Relaxed crystal structures

Ag2SnTeSe2 (Cmc21), relaxed in r2SCAN+rVV10:
{"group": "Cmc2_1", "cell": {"a": 12.781, "b": 7.557, "c": 7.246}, "sites": [["Ag", "8b", 0.1724, 0.1549, 0], ["Sn", "4a", 0, 0.3161, 0.4534], ["Te", "4a", 0, 0.3271, 0.8446], ["Se", "8b", 0.1682, 0.1672, 0.3611]]}

Ag2HgSnTe4 (I-4), relaxed in r2SCANh:
{"group": "I-4", "cell": {"a": 6.504, "c": 12.809}, "sites": [["Ag", "2a", 0, 0, 0], ["Ag", "2c", 0, 0.5, 0.25], ["Hg", "2d", 0.5, 0, 0.25], ["Sn", "2b", 0.5, 0.5, 0], ["Te", "8g", 0.2485, 0.2555, 0.1241]]}

TbAg3Te3 (R-3), relaxed in r2SCAN+rVV10:
{"group": "R-3", "cell": {"a": 7.729, "c": 21.969}, "sites": [["Ag", "18f", 0.0059, 0.3634, 0.3696], ["Tb", "6c", 0, 0, 0.1677], ["Te", "18f", 0.0007, 0.3178, 0.5735]]}

Ag2TeI4 (I4/m), relaxed in r2SCAN+rVV10:
{"group": "I4/m", "cell": {"a": 8.018, "c": 7.623}, "sites": [["Ag", "4d", 0, 0.5, 0.25], ["Te", "2a", 0, 0, 0], ["I", "8h", 0.1932, 0.3191, 0]]}

Ag2TeI4 (C2/m), relaxed in r2SCAN+rVV10:
{"group": "C2/m", "cell": {"a": 9.692, "b": 13.249, "c": 4.523, "beta": 116.52}, "sites": [["Te", "2a", 0, 0, 0], ["Ag", "4h", 0, 0.352, 0.5], ["I", "4g", 0, 0.2237, 0], ["I", "4i", 0.3054, 0, 0.5901]]}
